Relaxed structures from a DFT study of P on C's site at the stacking fault (4,1) on (0001) in SiC (P63mc); 4H polytype

They can include metastable forms, forms that only their symmetry keeps from distorting, and reference structures, such as a clean host or a free molecule. Many lattices were held, and may come from another functional. Learned potentials proposed many of the starting structures, and made any amorphous part.

A periodic cell with the fault and a point defect at one site (107 C, 1 P and 108 Si atoms, charge +1), relaxed in r2SCAN:
216
Lattice="9.2277 -5.3276 0 0 10.6552 0 0 0 22.6585" pbc="T T T"
Si 7.654 -2.658 0.007
Si 6.154 -0.002 0.017
Si 9.204 0.026 0.007
Si 7.724 2.67 0.007
Si 3.075 5.331 0.017
Si 9.224 5.326 0.017
Si 6.174 5.354 0.007
Si 1.525 7.958 0.007
Si 4.625 7.958 0.007
Si 3.075 -0.234 0.087
Si 1.335 2.78 0.087
Si 4.815 2.78 0.087
C 7.683 -2.662 1.9
C 0.003 0.002 1.907
C 3.076 -0.03 1.938
C 6.148 0.002 1.907
C 9.223 0.004 1.9
C 1.511 2.679 1.938
C 4.64 2.679 1.937
C 7.696 2.666 1.9
C 3.076 5.323 1.907
C 6.156 5.332 1.9
C 1.536 7.985 1.9
C 4.615 7.985 1.9
Si 6.152 -3.552 2.537
Si 7.688 -0.887 2.534
Si 3.076 1.776 2.522
Si 7.691 4.44 2.534
Si 0 7.103 2.537
Si 3.076 7.102 2.534
Si 9.209 -3.555 2.552
Si 4.626 -0.902 2.552
Si 6.17 1.772 2.552
Si 1.532 4.457 2.552
Si 4.62 4.457 2.552
Si 1.526 9.753 2.552
C 6.152 -3.552 4.417
C 9.222 -3.553 4.424
C 4.618 -0.892 4.424
C 7.69 -0.888 4.415
C 3.076 1.776 4.404
C 6.157 1.774 4.424
C 1.537 4.445 4.424
C 4.615 4.445 4.424
C 7.689 4.439 4.415
C 0 7.104 4.417
C 3.076 7.104 4.415
C 1.534 9.764 4.424
Si 1.537 0.887 5.049
Si 4.615 0.887 5.049
Si 3.076 3.553 5.049
Si 6.156 -1.778 5.055
Si 9.226 -1.775 5.053
Si 7.693 0.886 5.055
Si 9.224 3.55 5.055
Si 6.153 3.553 5.053
Si 1.538 6.22 5.055
Si 4.613 6.22 5.055
Si 7.686 6.213 5.055
Si 3.076 8.878 5.053
C 3.076 -1.776 6.939
C 6.153 -1.776 6.94
C 1.539 0.889 6.935
C 4.613 0.889 6.935
C 7.691 0.887 6.94
C 0 3.552 6.939
C 3.076 3.551 6.935
C 6.152 3.552 6.939
C 9.226 3.552 6.94
C 1.538 6.217 6.94
C 4.614 6.217 6.94
C 7.689 6.215 6.94
Si 6.152 -3.552 7.565
Si 1.538 -0.888 7.562
Si 4.614 -0.888 7.562
Si 7.69 -0.888 7.565
Si 0 1.776 7.562
Si 3.076 1.776 7.562
Si 6.152 1.776 7.562
Si 1.538 4.44 7.562
Si 4.614 4.44 7.562
Si 7.689 4.44 7.565
Si 0 7.104 7.565
Si 3.076 7.104 7.565
C 6.152 -3.551 9.446
C 1.538 -0.887 9.445
C 4.614 -0.887 9.445
C 7.69 -0.888 9.447
C 0 1.776 9.445
C 3.076 1.776 9.445
C 6.152 1.776 9.445
C 1.539 4.44 9.445
C 4.614 4.44 9.445
C 7.69 4.44 9.447
C 0 7.104 9.446
C 3.076 7.104 9.447
Si 4.614 -2.663 10.07
Si 7.69 -2.664 10.07
Si 0 0 10.07
Si 3.076 0 10.069
Si 6.152 0 10.07
Si 1.538 2.664 10.069
Si 4.614 2.664 10.069
Si 7.69 2.664 10.07
Si 0.001 5.328 10.07
Si 3.076 5.328 10.07
Si 6.152 5.328 10.07
Si 1.538 7.992 10.07
C 4.614 -2.663 11.955
C 7.69 -2.664 11.955
C 0 0 11.956
C 3.076 0 11.956
C 6.152 0 11.956
C 1.538 2.664 11.956
C 4.614 2.664 11.956
C 7.69 2.663 11.955
C 0.001 5.328 11.955
C 3.076 5.328 11.956
C 6.151 5.328 11.955
C 1.538 7.992 11.955
Si 7.689 -4.44 12.576
Si 3.076 -1.777 12.575
Si 6.153 -1.776 12.576
Si 1.538 0.888 12.577
Si 4.614 0.888 12.577
Si 7.691 0.888 12.576
Si -0.001 3.552 12.575
Si 3.076 3.552 12.577
Si 6.153 3.552 12.575
Si 1.538 6.217 12.576
Si 4.614 6.217 12.576
Si -0.001 8.879 12.576
C 6.153 -1.777 14.464
C 9.226 -1.775 14.462
C 1.537 0.888 14.467
C 4.615 0.887 14.467
C 7.691 0.887 14.464
C 3.076 3.553 14.467
C 6.153 3.553 14.462
C 9.226 3.551 14.464
C 1.538 6.217 14.464
C 4.614 6.217 14.464
C 7.688 6.215 14.464
C 3.076 8.877 14.462
Si 6.152 -3.552 15.091
Si 9.223 -3.55 15.084
Si 4.614 -0.893 15.084
Si 7.689 -0.887 15.09
Si 3.076 1.776 15.086
Si 6.156 1.778 15.084
Si 1.534 4.443 15.084
Si 4.618 4.443 15.084
Si 7.69 4.44 15.09
Si 0 7.104 15.091
Si 3.076 7.103 15.09
Si 1.537 9.762 15.084
C 6.151 -3.552 16.988
C 9.218 -3.548 16.976
C 4.615 -0.898 16.976
C 7.689 -0.888 16.988
C 3.075 1.776 16.991
C 6.16 1.779 16.976
C 1.53 4.446 16.976
C 4.621 4.446 16.976
C 7.69 4.44 16.988
C 0 7.103 16.988
C 3.075 7.103 16.987
C 1.536 9.757 16.976
Si 6.154 -1.779 17.611
Si 9.226 -1.775 17.608
Si 1.515 0.875 17.573
Si 4.636 0.875 17.573
Si 7.693 0.887 17.611
Si 9.225 3.549 17.611
Si 3.075 3.578 17.573
Si 6.153 3.553 17.608
Si 1.537 6.219 17.611
Si 4.614 6.219 17.611
Si 7.686 6.215 17.611
Si 3.076 8.877 17.608
C 6.152 -1.778 19.51
C 9.225 -1.775 19.51
C 1.508 0.871 19.467
C 4.643 0.871 19.467
C 7.691 0.887 19.51
C 3.075 3.585 19.466
C 6.154 3.553 19.51
C 9.226 3.55 19.51
C 1.537 6.217 19.51
C 4.614 6.217 19.51
C 7.687 6.215 19.51
C 3.075 8.876 19.51
Si 3.076 1.776 19.852
Si 6.151 -3.552 20.131
Si 9.217 -3.547 20.127
Si 4.614 -0.9 20.127
Si 7.685 -0.886 20.136
Si 6.162 1.781 20.127
Si 1.528 4.446 20.128
Si 4.623 4.446 20.128
Si 7.693 4.441 20.136
Si -0.001 7.103 20.131
Si 3.075 7.099 20.136
Si 1.537 9.755 20.127
C 6.151 -3.552 22.021
C 9.178 -3.552 22.027
C 4.637 -0.931 22.027
C 7.683 -0.885 22.03
P 3.075 1.775 22.001
C 6.2 1.776 22.027
C 7.695 4.443 22.03
C 1.513 4.481 22.027
C 4.638 4.481 22.027
C -0.001 7.103 22.021
C 3.075 7.096 22.03
C 1.513 9.725 22.027

A periodic cell with the fault and a point defect at one site (107 C, 1 P and 108 Si atoms, charge +1), relaxed in r2SCAN:
216
Lattice="9.2277 -5.3276 0 0 10.6552 0 0 0 22.6585" pbc="T T T"
C 4.621 -2.668 1.894
C 7.67 -2.62 1.893
P 0 -0.001 1.891
C 3.124 -0.004 1.893
C 6.152 0 1.889
C 7.662 2.624 1.893
C 1.558 2.708 1.893
C 4.607 2.659 1.894
C 0 5.336 1.894
C 3.076 5.327 1.889
C 6.104 5.323 1.893
C 1.566 7.952 1.893
Si 6.151 -3.551 2.529
Si 4.649 -0.898 2.526
Si 7.681 -0.853 2.526
Si 3.077 1.776 2.529
Si 6.126 1.75 2.526
Si 4.579 4.43 2.526
Si 1.547 4.475 2.526
Si 0 7.102 2.529
Si 3.102 7.078 2.526
Si 1.745 -1.007 2.612
Si 0 2.014 2.612
Si 7.483 4.32 2.612
C 6.153 -3.553 4.411
C 4.62 -0.893 4.413
C 7.691 -0.88 4.413
C 3.075 1.775 4.411
C 6.145 1.772 4.413
C 1.538 4.447 4.413
C 4.608 4.435 4.413
C 0.001 7.105 4.411
C 3.084 7.1 4.413
C 1.564 -0.903 4.455
C 0 1.805 4.455
C 7.664 4.425 4.455
Si 7.681 -4.435 5.058
Si 3.102 -1.791 5.081
Si 6.158 -1.775 5.052
Si 1.548 0.893 5.058
Si 4.613 0.882 5.052
Si 7.686 0.892 5.052
Si 6.127 3.537 5.081
Si 0 3.581 5.081
Si 3.071 3.553 5.052
Si 1.542 6.22 5.052
Si 4.616 6.21 5.052
Si 0 8.868 5.058
C 7.69 -4.44 6.94
C 6.156 -1.776 6.939
C 1.538 0.887 6.94
C 4.613 0.885 6.939
C 7.689 0.891 6.939
C 3.073 3.551 6.939
C 1.54 6.218 6.939
C 4.616 6.213 6.939
C 0.001 8.879 6.94
C 3.086 -1.782 6.955
C 6.143 3.546 6.955
C 0.001 3.562 6.955
Si 6.152 -3.552 7.569
Si 1.541 -0.889 7.569
Si 4.62 -0.889 7.574
Si 7.688 -0.883 7.574
Si 0.001 1.778 7.569
Si 3.077 1.776 7.569
Si 6.149 1.771 7.574
Si 1.541 4.444 7.574
Si 4.609 4.439 7.574
Si 7.688 4.438 7.569
Si 0.001 7.103 7.569
Si 3.08 7.099 7.574
C 6.153 -3.552 9.449
C 1.539 -0.888 9.449
C 0.001 1.776 9.449
C 3.077 1.776 9.449
C 7.69 4.439 9.449
C 0.001 7.103 9.449
C 4.617 -0.888 9.453
C 7.689 -0.887 9.453
C 6.152 1.774 9.453
C 1.54 4.441 9.453
C 4.613 4.44 9.453
C 3.077 7.101 9.453
Si 4.615 -2.664 10.078
Si 7.69 -2.664 10.077
Si 0.001 0 10.076
Si 3.077 0 10.077
Si 6.153 0 10.081
Si 1.539 2.664 10.077
Si 4.614 2.663 10.078
Si 7.69 2.663 10.077
Si 0.001 5.328 10.078
Si 3.077 5.327 10.081
Si 6.152 5.327 10.077
Si 1.539 7.991 10.077
C 4.615 -2.664 11.961
C 7.691 -2.664 11.96
C 0.001 0 11.959
C 3.076 0 11.96
C 6.152 0 11.963
C 1.538 2.664 11.96
C 4.614 2.664 11.961
C 7.69 2.664 11.96
C 0.001 5.328 11.96
C 3.076 5.328 11.963
C 6.153 5.327 11.96
C 1.539 7.992 11.96
Si 7.69 -4.44 12.583
Si 3.077 -1.776 12.584
Si 6.153 -1.776 12.584
Si 1.539 0.888 12.583
Si 4.614 0.888 12.584
Si 7.69 0.888 12.584
Si 0.001 3.552 12.584
Si 3.076 3.551 12.584
Si 6.152 3.552 12.584
Si 1.538 6.216 12.584
Si 4.615 6.215 12.584
Si 0.001 8.879 12.583
C 7.69 -4.439 14.469
C 3.077 -1.776 14.47
C 6.152 -1.776 14.469
C 1.539 0.888 14.469
C 4.614 0.888 14.469
C 7.69 0.888 14.469
C 0 3.553 14.47
C 3.076 3.552 14.469
C 6.152 3.552 14.47
C 1.538 6.216 14.469
C 4.615 6.216 14.469
C 0 8.879 14.469
Si 6.151 -3.551 15.095
Si 1.539 -0.888 15.094
Si 4.615 -0.887 15.095
Si 7.689 -0.887 15.095
Si 0 1.777 15.094
Si 3.077 1.777 15.096
Si 6.152 1.775 15.095
Si 1.539 4.441 15.095
Si 4.613 4.44 15.095
Si 7.69 4.44 15.094
Si 0 7.103 15.095
Si 3.076 7.102 15.095
C 6.15 -3.551 16.988
C 1.54 -0.889 16.987
C 4.617 -0.887 16.987
C 7.688 -0.886 16.987
C 0 1.778 16.987
C 3.077 1.777 16.988
C 6.151 1.774 16.987
C 1.54 4.442 16.987
C 4.611 4.44 16.987
C 7.688 4.439 16.987
C 0 7.102 16.988
C 3.077 7.101 16.987
Si 7.688 -4.438 17.605
Si 3.082 -1.779 17.604
Si 6.153 -1.776 17.613
Si 1.54 0.889 17.605
Si 4.613 0.887 17.613
Si 7.689 0.889 17.614
Si 6.146 3.549 17.604
Si 0 3.559 17.604
Si 3.075 3.552 17.613
Si 1.539 6.217 17.613
Si 4.615 6.215 17.614
Si 0 8.877 17.605
C 7.688 -4.439 19.5
C 3.089 -1.783 19.494
C 6.155 -1.776 19.511
C 1.539 0.889 19.5
C 4.612 0.886 19.511
C 7.689 0.891 19.512
C 6.138 3.544 19.494
C 0 3.567 19.494
C 3.073 3.551 19.511
C 1.539 6.219 19.511
C 4.616 6.213 19.512
C 0 8.878 19.5
Si 6.153 -3.552 20.129
Si 1.556 -0.899 20.088
Si 4.618 -0.89 20.127
Si 7.69 -0.883 20.127
Si 0 1.797 20.088
Si 3.074 1.775 20.129
Si 6.148 1.774 20.128
Si 1.537 4.444 20.127
Si 4.61 4.437 20.127
Si 7.671 4.429 20.088
Si 0 7.105 20.129
Si 3.08 7.102 20.127
C 6.155 -3.554 22.029
C 1.564 -0.903 21.974
C 4.617 -0.892 22.021
C 7.692 -0.883 22.021
C 0 1.806 21.975
C 3.072 1.774 22.029
C 6.147 1.775 22.021
C 1.536 4.445 22.021
C 4.611 4.436 22.021
C 7.664 4.425 21.975
C 0 7.108 22.029
C 3.081 7.103 22.021
Si 0 0 22.394
Si 7.689 -2.654 22.645
Si 3.085 -0.004 22.645
Si 6.152 0 22.649
Si 1.539 2.674 22.645
Si 7.682 2.658 22.645
Si 3.076 5.328 22.649
Si 6.143 5.324 22.645
Si 1.546 7.986 22.645
Si 4.617 -2.665 22.654
Si 4.611 2.662 22.654
Si 0 5.331 22.654
